Relaxed structures: Fm-3m ScSb(100) on F-43m ZnS(100)

8 cells of ScSb(100) on 10 of ZnS(100), with [010] along [02-1]; the film is strained by +2.3% and +2.3% in the plane and −0.6% along its normal. The learned potential PET-MAD placed the film on the substrate, for up to three pairs of terminations. DFT then relaxed up to 6 Å on each side of the interface, with the rest of the substrate held and the rest of the film rigid, and the same atoms of each slab alone.

The interface (70 S, 32 Sb, 32 Sc and 70 Zn atoms), relaxed in r2SCAN+rVV10:
204
Lattice="-3.7975 11.3925 0 -11.3925 -3.7975 0 0 0 43.2" pbc="T T F"
Zn -9.499 -1.897 7.431
Zn -5.702 1.901 7.431
Zn -9.499 5.698 7.431
Zn -1.904 5.698 7.431
Zn -5.702 9.496 7.431
S -11.607 -1.897 7.631
S -7.39 -1.896 7.627
S -11.188 1.901 7.627
S -7.809 1.901 7.631
S -3.593 1.901 7.627
S -11.607 5.699 7.631
S -7.39 5.699 7.627
S -4.012 5.698 7.631
S -7.809 9.496 7.631
S -3.593 9.496 7.627
Zn -11.395 0.003 9.018
Zn -7.597 0.001 9.018
Zn -3.8 0.003 9.018
Zn -0.002 0.001 9.018
Zn -11.394 3.799 9.018
Zn -7.597 3.801 9.018
Zn -3.799 3.799 9.018
Zn -11.395 7.598 9.018
Zn -7.597 7.596 9.018
Zn -3.8 7.598 9.018
S -9.496 -0.014 10.368
S -5.698 0.018 10.37
S -1.901 -0.015 10.368
S -13.294 3.783 10.368
S -9.496 3.815 10.37
S -5.699 3.783 10.368
S -1.901 3.815 10.37
S -13.293 7.613 10.37
S -9.496 7.58 10.368
S -5.698 7.613 10.37
Zn -9.493 -1.897 11.729
Zn -5.696 -1.899 11.708
Zn -9.493 1.899 11.708
Zn -5.696 1.901 11.729
Zn -1.898 1.899 11.708
Zn -13.291 5.696 11.708
Zn -9.493 5.698 11.729
Zn -5.696 5.696 11.708
Zn -1.898 5.698 11.729
Zn -5.696 9.496 11.729
S -11.393 -1.899 13.052
S -7.595 -1.899 13.052
S -11.393 1.899 13.052
S -7.595 1.899 13.052
S -3.797 1.899 13.052
S -11.393 5.696 13.052
S -7.595 5.696 13.052
S -3.797 5.696 13.052
S -7.595 9.494 13.052
S -3.797 9.494 13.052
Zn -11.393 0 14.394
Zn -7.595 0 14.394
Zn -3.797 0 14.394
Zn 0 0 14.394
Zn -11.393 3.798 14.394
Zn -7.595 3.798 14.394
Zn -3.797 3.797 14.394
Zn -11.393 7.595 14.394
Zn -7.595 7.595 14.394
Zn -3.797 7.595 14.394
S -9.494 0 15.737
S -5.696 0 15.737
S -1.899 0 15.737
S -13.291 3.797 15.737
S -9.494 3.798 15.737
S -5.696 3.797 15.737
S -1.899 3.797 15.737
S -13.291 7.595 15.737
S -9.494 7.595 15.737
S -5.696 7.595 15.737
Zn -9.494 -1.899 17.079
Zn -5.696 -1.899 17.079
Zn -9.494 1.899 17.079
Zn -5.696 1.899 17.079
Zn -1.899 1.899 17.079
Zn -13.291 5.696 17.079
Zn -9.494 5.696 17.079
Zn -5.696 5.696 17.079
Zn -1.899 5.696 17.079
Zn -5.696 9.494 17.079
S -11.393 -1.899 18.422
S -7.595 -1.899 18.422
S -11.393 1.899 18.422
S -7.595 1.899 18.422
S -3.797 1.899 18.422
S -11.393 5.696 18.422
S -7.595 5.696 18.422
S -3.797 5.696 18.422
S -7.595 9.494 18.422
S -3.797 9.494 18.422
Zn -7.555 3.794 19.727
Zn -11.438 7.593 19.734
Zn -3.801 7.6 19.745
Zn -11.405 0.013 19.794
Zn -7.596 0.004 19.755
Zn -3.796 -0.01 19.791
Zn -11.421 3.785 19.777
Zn -3.777 3.801 19.765
Zn -7.58 7.61 19.781
Zn -3.812 11.382 19.773
S -9.455 3.742 21.037
S -9.55 7.62 21.047
S -9.473 0.036 21.122
S -5.726 -0.012 21.121
S -1.89 -0.035 21.137
S -13.334 3.748 21.125
S -5.69 3.812 21.084
S -13.295 7.529 21.116
S -5.66 7.686 21.102
S -1.914 3.842 21.15
Zn -9.434 5.673 22.276
Zn -9.537 -1.928 22.376
Zn -5.638 1.928 22.426
Zn -1.913 1.893 22.434
Zn -5.702 5.761 22.367
Zn -9.405 1.937 22.484
Zn -13.331 5.615 22.478
Zn -9.546 9.459 22.456
Zn -2.026 5.699 22.576
Zn -5.706 9.523 22.594
S -7.624 6.001 23.61
S -11.389 -1.903 23.715
S -11.297 5.39 23.677
S -3.787 1.896 23.778
S -11.368 2.126 23.786
S -7.68 9.277 23.812
S -7.738 -1.83 23.89
S -3.992 5.559 23.919
S -7.47 1.858 23.955
S -3.684 9.628 24.006
Zn -4.452 -0.088 24.522
Zn -7.448 4.013 24.511
Zn -11.467 7.448 24.518
Zn -10.846 0.06 24.573
Zn -3.923 7.573 24.912
Sc -10.934 3.795 25.878
Sc -8.634 -1.844 26.761
Sb -5.763 -0.836 26.814
Sb -9.81 0.966 26.834
Sc -6.946 1.929 26.779
Sc -14.521 5.904 26.808
Sb -11.58 -2.724 26.934
Sb -4.052 2.845 26.948
Sb -13.517 2.949 26.866
Sb -7.958 4.729 26.945
Sc -4.918 5.591 26.913
Sc -8.62 7.654 26.894
Sb -5.849 8.518 26.851
Sb -11.565 6.651 26.963
Sc -2.918 0.108 27.163
Sc -1.291 3.804 27.165
Sc -11.545 -2.796 29.839
Sb -8.7 -1.83 29.757
Sc -5.88 -0.887 29.784
Sc -9.723 1.011 29.798
Sb -6.889 1.911 29.784
Sc -4.054 2.896 29.846
Sc -13.48 2.969 29.806
Sb -10.664 3.845 29.774
Sc -7.848 4.722 29.835
Sb -4.963 5.719 29.823
Sb -14.416 5.774 29.799
Sc -11.565 6.699 29.846
Sb -8.713 7.637 29.794
Sc -5.838 8.543 29.796
Sb -3.024 0.025 29.928
Sb -12.569 0.074 29.928
Sb -11.589 -2.802 32.705
Sb -5.892 -0.903 32.705
Sb -9.69 0.995 32.705
Sb -13.487 2.894 32.705
Sb -3.994 2.894 32.705
Sb -7.791 4.793 32.705
Sb -11.589 6.692 32.705
Sb -5.892 8.59 32.705
Sc -8.736 -1.854 32.786
Sc -12.534 0.045 32.786
Sc -3.04 0.045 32.786
Sc -6.838 1.944 32.786
Sc -10.635 3.843 32.786
Sc -14.433 5.741 32.786
Sc -4.939 5.741 32.786
Sc -8.736 7.64 32.786
Sc -11.589 -2.798 35.514
Sc -5.892 -0.899 35.514
Sc -9.69 0.999 35.514
Sc -13.487 2.898 35.514
Sc -3.994 2.898 35.514
Sc -7.791 4.797 35.514
Sc -11.589 6.696 35.514
Sc -5.892 8.594 35.514
Sb -8.739 -1.851 35.783
Sb -12.536 0.048 35.783
Sb -3.042 0.048 35.783
Sb -6.84 1.947 35.783
Sb -10.637 3.846 35.783
Sb -14.435 5.745 35.783
Sb -4.941 5.745 35.783
Sb -8.739 7.643 35.783

The strained slab of Fm-3m ScSb(100) alone (32 Sb and 32 Sc atoms), relaxed in r2SCAN+rVV10:
64
Lattice="-3.7975 11.3925 0 -11.3925 -3.7975 0 0 0 22.4" pbc="T T F"
Sb -11.598 -2.799 6.723
Sb -5.902 -0.9 6.723
Sb -9.699 0.998 6.723
Sb -13.496 2.897 6.723
Sb -4.003 2.897 6.723
Sb -7.8 4.796 6.723
Sb -11.598 6.695 6.723
Sb -5.902 8.594 6.723
Sc -8.749 -1.85 6.974
Sc -12.548 0.049 6.974
Sc -3.053 0.05 6.974
Sc -6.852 1.948 6.974
Sc -10.649 3.847 6.974
Sc -14.447 5.746 6.973
Sc -4.952 5.746 6.974
Sc -8.75 7.644 6.974
Sc -11.597 -2.802 9.692
Sc -5.901 -0.903 9.692
Sc -9.698 0.995 9.692
Sc -13.496 2.894 9.692
Sc -4.002 2.894 9.692
Sc -7.8 4.793 9.692
Sc -11.597 6.691 9.692
Sc -5.9 8.59 9.692
Sb -8.749 -1.853 9.798
Sb -12.546 0.046 9.798
Sb -3.053 0.046 9.798
Sb -6.85 1.945 9.798
Sb -10.648 3.843 9.798
Sb -14.445 5.742 9.798
Sb -4.952 5.742 9.798
Sb -8.749 7.641 9.798
Sb -11.597 -2.807 12.624
Sb -5.901 -0.908 12.624
Sb -9.699 0.991 12.624
Sb -13.496 2.889 12.624
Sb -4.002 2.889 12.624
Sb -7.8 4.788 12.624
Sb -11.597 6.687 12.624
Sb -5.901 8.586 12.624
Sc -8.745 -1.858 12.706
Sc -12.543 0.04 12.706
Sc -3.049 0.04 12.706
Sc -6.847 1.939 12.706
Sc -10.644 3.838 12.706
Sc -14.441 5.737 12.706
Sc -4.948 5.737 12.706
Sc -8.745 7.636 12.706
Sc -11.597 -2.803 15.434
Sc -5.901 -0.904 15.434
Sc -9.699 0.995 15.434
Sc -13.496 2.893 15.434
Sc -4.002 2.893 15.434
Sc -7.8 4.792 15.434
Sc -11.597 6.691 15.434
Sc -5.901 8.59 15.434
Sb -8.747 -1.855 15.703
Sb -12.545 0.043 15.703
Sb -3.051 0.043 15.703
Sb -6.848 1.942 15.703
Sb -10.646 3.841 15.703
Sb -14.443 5.74 15.703
Sb -4.95 5.74 15.703
Sb -8.747 7.638 15.703

The interface (70 S, 32 Sb, 32 Sc and 70 Zn atoms), relaxed in r2SCAN+rVV10:
204
Lattice="-3.7975 11.3925 0 -11.3925 -3.7975 0 0 0 44.8" pbc="T T F"
S -11.397 -1.899 7.215
S -7.599 1.899 7.215
S -11.397 5.696 7.215
S -3.802 5.696 7.215
S -7.599 9.494 7.215
Zn -11.396 -3.345 8.824
Zn -11.395 -0.449 8.822
Zn -3.8 -0.449 8.822
Zn -7.599 0.452 8.824
Zn -7.597 3.349 8.822
Zn -11.396 4.25 8.824
Zn -3.801 4.25 8.824
Zn -11.395 7.146 8.822
Zn -3.8 7.146 8.822
Zn -7.599 8.047 8.824
S -9.5 0.003 10.088
S -5.699 0.003 10.086
S -1.905 0.003 10.088
S -13.297 3.801 10.088
S -9.496 3.8 10.086
S -5.702 3.801 10.088
S -1.901 3.8 10.086
S -13.294 7.598 10.086
S -9.5 7.598 10.088
S -5.699 7.598 10.086
Zn -9.471 -1.896 11.44
Zn -5.725 -1.896 11.442
Zn -13.268 1.902 11.44
Zn -9.522 1.902 11.442
Zn -5.673 1.902 11.44
Zn -1.927 1.902 11.442
Zn -13.32 5.699 11.442
Zn -9.471 5.699 11.44
Zn -5.725 5.699 11.442
Zn -5.673 9.497 11.44
S -11.395 -1.899 12.768
S -7.598 -1.898 12.797
S -11.395 1.899 12.797
S -7.598 1.899 12.768
S -3.8 1.899 12.797
S -11.395 5.696 12.768
S -7.598 5.697 12.797
S -3.8 5.696 12.768
S -7.598 9.494 12.768
S -3.8 9.494 12.797
Zn -11.393 0 14.123
Zn -7.595 0 14.123
Zn -3.797 0 14.123
Zn 0 0 14.123
Zn -11.393 3.798 14.123
Zn -7.595 3.798 14.123
Zn -3.797 3.797 14.123
Zn -11.393 7.595 14.123
Zn -7.595 7.595 14.123
Zn -3.797 7.595 14.123
S -9.494 0 15.466
S -5.696 0 15.466
S -1.899 0 15.466
S -13.291 3.797 15.466
S -9.494 3.798 15.466
S -5.696 3.797 15.466
S -1.899 3.797 15.466
S -13.291 7.595 15.466
S -9.494 7.595 15.466
S -5.696 7.595 15.466
Zn -9.494 -1.899 16.808
Zn -5.696 -1.899 16.808
Zn -9.494 1.899 16.808
Zn -5.696 1.899 16.808
Zn -1.899 1.899 16.808
Zn -13.291 5.696 16.808
Zn -9.494 5.696 16.808
Zn -5.696 5.696 16.808
Zn -1.899 5.696 16.808
Zn -5.696 9.494 16.808
S -11.393 -1.899 18.151
S -7.595 -1.899 18.151
S -11.393 1.899 18.151
S -7.595 1.899 18.151
S -3.797 1.899 18.151
S -11.393 5.696 18.151
S -7.595 5.696 18.151
S -3.797 5.696 18.151
S -7.595 9.494 18.151
S -3.797 9.494 18.151
Zn -11.393 0 19.493
Zn -7.595 0 19.493
Zn -3.797 0 19.493
Zn 0 0 19.493
Zn -11.393 3.798 19.493
Zn -7.595 3.798 19.493
Zn -3.797 3.797 19.493
Zn -11.393 7.595 19.493
Zn -7.595 7.595 19.493
Zn -3.797 7.595 19.493
S -9.489 -0.009 20.827
S -13.296 3.804 20.827
S -9.516 3.809 20.808
S -5.696 3.796 20.804
S -1.877 3.784 20.808
S -5.695 -0.056 20.862
S -1.88 -0.059 20.866
S -13.291 7.594 20.869
S -5.697 7.649 20.862
S -9.512 7.652 20.866
Zn -13.192 1.886 22.142
Zn -9.591 1.909 22.142
Zn -5.757 1.897 22.123
Zn -1.754 1.876 22.134
Zn -9.638 5.716 22.133
Zn -5.635 5.696 22.122
Zn -9.372 -1.878 22.215
Zn -13.413 5.672 22.215
Zn -5.722 -1.909 22.311
Zn -5.668 9.501 22.311
S -3.762 1.858 23.312
S -7.63 5.733 23.311
S -7.691 1.87 23.422
S -3.701 5.721 23.421
S -11.274 -1.818 23.516
S -11.509 5.611 23.514
S -11.392 1.897 23.597
S -7.553 -1.778 23.761
S -3.838 9.369 23.762
S -7.594 9.491 23.795
Zn -7.984 3.805 24.523
Zn -3.408 3.786 24.523
Zn -11.719 7.531 24.68
Zn -14.861 7.654 24.681
Zn -4.295 0.139 24.762
Zn -7.094 7.449 24.763
Zn -11.188 0.12 25.143
Zn -11.595 3.673 25.143
Zn -7.769 0.289 25.274
Zn -3.623 7.298 25.275
S -1.809 3.186 25.921
S -9.582 4.407 25.922
S -5.776 1.259 25.974
S -5.616 6.324 25.974
S -13.289 7.59 26.287
Sb -9.516 0.568 27.302
Sb -13.267 3.219 27.301
Sc -12.535 -0.074 28.212
Sc -10.246 3.855 28.21
Sc -8.638 -2.169 28.363
Sb -5.738 -1.173 28.446
Sc -6.482 1.733 28.367
Sc -4.907 5.846 28.366
Sc -14.143 5.952 28.363
Sb -5.652 8.751 28.447
Sb -11.627 -2.805 28.554
Sb -3.903 2.947 28.565
Sb -7.486 4.63 28.565
Sb -11.156 6.587 28.556
Sc -2.978 0.02 28.736
Sc -8.412 7.558 28.736
Sb -8.583 -1.902 31.335
Sb -12.334 0.069 31.285
Sb -10.448 3.71 31.284
Sb -14.199 5.681 31.335
Sc -11.406 -2.824 31.391
Sc -5.743 -0.984 31.362
Sc -9.511 0.918 31.45
Sb -6.694 1.83 31.363
Sc -13.271 2.861 31.45
Sc -3.814 2.889 31.402
Sc -7.575 4.687 31.402
Sb -4.695 5.746 31.362
Sc -11.376 6.603 31.391
Sc -5.647 8.56 31.362
Sb -2.887 0.015 31.515
Sb -8.502 7.562 31.514
Sb -11.393 -2.857 34.273
Sb -5.696 -0.959 34.273
Sb -9.494 0.94 34.273
Sb -13.291 2.839 34.273
Sb -3.797 2.839 34.273
Sb -7.595 4.738 34.273
Sb -11.393 6.636 34.273
Sb -5.696 8.535 34.273
Sc -8.54 -1.909 34.355
Sc -12.338 -0.01 34.355
Sc -2.844 -0.01 34.355
Sc -6.642 1.889 34.355
Sc -10.439 3.788 34.355
Sc -14.237 5.686 34.355
Sc -4.743 5.686 34.355
Sc -8.54 7.585 34.355
Sc -11.393 -2.853 37.083
Sc -5.696 -0.955 37.083
Sc -9.494 0.944 37.083
Sc -13.291 2.843 37.083
Sc -3.797 2.843 37.083
Sc -7.595 4.742 37.083
Sc -11.393 6.641 37.083
Sc -5.696 8.539 37.083
Sb -8.542 -1.906 37.352
Sb -12.34 -0.007 37.352
Sb -2.846 -0.007 37.352
Sb -6.644 1.892 37.352
Sb -10.441 3.79 37.352
Sb -14.239 5.689 37.352
Sb -4.745 5.689 37.352
Sb -8.542 7.588 37.352
